Relaxed surfaces of TlSbP2S6 (P21)

Miller indices refer to the conventional cell with roughly a = 6.8 Å, b = 7.9 Å, c = 9.9 Å, beta = 92.0°. A slab's termination, or an adsorbate's site, needn't be the most stable one. Unless it was free, the lattice is the bulk crystal's, which may come from another functional.

A (10-1) slab (8 P, 24 S, 4 Sb and 4 Tl atoms), relaxed in r2SCAN+rVV10:
40
Lattice="7.6665 0 0 0 11.5346 0 0 0 23.7462" pbc="T T F"
S 3.165 4.784 7.235
S 7.144 10.357 7.295
S 1.516 1.757 7.372
S 0.732 7.172 7.701
Tl 3.782 10.803 8.179
S 5.353 2.127 8.299
Sb 5.455 4.943 8.342
P 2.241 3.288 8.362
P 0.106 8.971 8.509
S 4.634 7.46 8.631
S 0.839 4.101 9.629
P 3.918 2.571 9.661
P 6.093 8.285 9.82
S 1.5 9.427 9.921
Sb 1.645 6.614 10.009
Tl 0.018 0.791 10.053
S 4.553 4.343 10.577
S 5.407 9.865 10.822
S 3.284 1.159 10.865
S 6.964 6.831 11.023
S 3.131 8.363 12.723
S 7.117 2.499 12.881
S 1.573 5.328 12.925
S 0.72 10.85 13.169
Tl 3.851 2.868 13.694
Sb 5.479 8.58 13.737
S 5.334 5.766 13.825
P 2.26 6.908 13.926
P 0.085 1.088 14.085
S 4.672 11.093 14.117
S 0.801 7.733 15.115
P 3.939 6.222 15.237
P 6.074 0.371 15.384
S 1.52 1.532 15.447
Sb 1.622 10.25 15.404
Tl 7.615 4.391 15.567
S 4.566 8.022 16.045
S 5.349 1.901 16.374
S 3.31 4.837 16.451
S 6.999 10.409 16.511

A (100) slab (8 P, 24 S, 4 Sb and 4 Tl atoms), relaxed in r2SCAN+rVV10:
40
Lattice="7.6665 0 0 0 9.5967 0 0 0 28.5122" pbc="T T F"
S 1.425 2.353 7.224
S 5.341 2.046 8.226
S 3.153 4.846 8.84
P 2.204 2.987 8.894
Tl 0.152 0.025 8.983
P 3.867 1.627 9.563
Sb 5.457 4.266 9.77
S 3.238 9.385 9.793
S 0.829 2.919 10.435
S 0.72 6.526 10.58
S 4.506 2.592 11.322
S 4.644 6.249 11.539
S 7.123 9.377 12.059
Sb 1.665 4.733 12.203
P 0.109 7.532 12.275
P 6.09 6.234 12.968
Tl 3.859 9.238 12.999
S 6.981 4.36 13.14
S 1.516 7.153 13.682
S 1.635 2.119 13.783
S 5.469 6.956 14.729
S 5.35 1.922 14.831
S 3.147 4.716 15.373
P 2.257 2.842 15.545
Tl 0.025 9.434 15.513
P 3.942 1.544 16.237
Sb 5.498 4.342 16.31
S 3.289 9.295 16.453
S 0.81 2.827 16.973
S 0.673 6.484 17.19
S 4.553 2.549 17.932
S 4.662 6.157 18.077
Sb 1.624 4.809 18.742
S 7.072 9.287 18.72
P 0.034 7.448 18.949
Tl 3.985 9.051 19.529
P 6.038 6.088 19.618
S 6.987 4.23 19.672
S 1.508 7.029 20.286
S 5.258 6.723 21.288

A (10-2) slab (12 P, 36 S, 6 Sb and 6 Tl atoms), relaxed in r2SCAN+rVV10:
60
Lattice="7.6665 0 0 0 16.1524 0 0 0 28.7337" pbc="T T F"
S 7.125 9.079 7.098
Tl 4.021 9.544 7.921
S 0.727 6.274 8.618
P 0.102 8.251 8.736
S 3.169 3.861 9.008
S 4.663 6.861 9.392
S 1.519 9.152 9.888
Sb 5.479 4.299 9.991
S 1.505 1.069 10.159
P 6.104 8.064 10.23
P 2.215 2.852 10.573
S 5.404 9.889 10.614
S 5.341 1.732 10.901
Sb 1.665 6.619 10.935
S 7.122 14.382 11.069
S 0.836 4.06 11.484
Tl 3.793 15.091 11.802
S 6.985 7.132 11.859
P 3.895 2.617 12.04
S 4.572 4.584 12.284
S 0.694 11.528 12.562
P 0.066 13.497 12.692
S 3.092 9.08 12.946
Tl 0.042 1.052 13
S 4.595 12.143 13.303
S 3.285 1.692 13.655
Sb 5.44 9.625 13.831
S 1.469 14.413 13.863
S 1.544 6.305 14.19
P 6.046 13.314 14.153
S 5.377 15.15 14.544
P 2.212 8.141 14.581
S 5.302 7.042 14.87
Sb 1.606 11.83 14.903
S 7.118 3.61 15.078
S 0.762 9.312 15.43
Tl 3.875 4.251 15.733
S 6.925 12.375 15.787
P 3.899 7.959 16.042
S 4.528 9.927 16.172
S 0.739 0.719 16.45
P 0.061 2.686 16.693
Tl 7.627 6.364 16.931
S 3.152 14.323 16.875
S 4.67 1.243 17.25
S 3.289 7.073 17.665
S 1.507 3.571 17.832
Sb 5.498 14.837 17.799
S 1.571 11.566 18.119
P 6.048 2.45 18.161
P 2.271 13.391 18.504
S 5.338 4.233 18.575
Sb 1.646 1.004 18.743
S 5.352 12.303 18.845
S 0.83 14.594 19.341
S 7.002 1.442 19.726
P 3.935 13.204 19.998
S 4.561 15.181 20.116
Tl 0.187 11.912 20.812
S 3.292 12.377 21.635

A (001) slab (8 P, 24 S, 4 Sb and 4 Tl atoms), relaxed in r2SCAN+rVV10:
40
Lattice="6.5918 0 0 0 7.6665 0 0 0 33.5843" pbc="T T F"
S 2.348 3.274 7.163
Tl 1.477 0.182 7.543
P 2.022 3.913 8.973
S 0.605 5.333 9.342
S 6.148 1.573 9.47
S 3.665 4.524 10.078
S 2.707 0.796 10.298
P 1.256 2.246 10.265
Sb 1.978 5.481 11.702
S 5.418 6.961 11.808
S 1.016 3.127 12.126
Sb 4.507 1.651 12.233
S 3.746 4.618 13.664
P 5.2 6.046 13.668
S 2.806 0.704 13.893
S 0.327 5.405 14.441
S 5.878 1.498 14.583
P 4.47 0.064 14.948
Tl 5.137 3.847 16.696
S 1.983 3.276 16.792
S 4.23 7.109 16.792
Tl 1.076 0.013 16.888
P 1.742 3.897 18.637
S 0.335 5.332 19.001
S 5.885 1.572 19.143
S 3.406 4.537 19.691
S 2.466 0.785 19.921
P 1.012 2.212 19.917
Sb 1.706 5.484 21.351
S 5.196 6.961 21.458
S 0.794 3.128 21.776
Sb 4.235 1.648 21.883
S 3.505 4.629 23.286
P 4.956 6.08 23.319
S 2.547 0.691 23.506
S 0.065 5.406 24.114
S 5.607 1.5 24.243
P 4.19 0.08 24.612
Tl 4.735 4.015 26.041
S 3.864 7.107 26.421
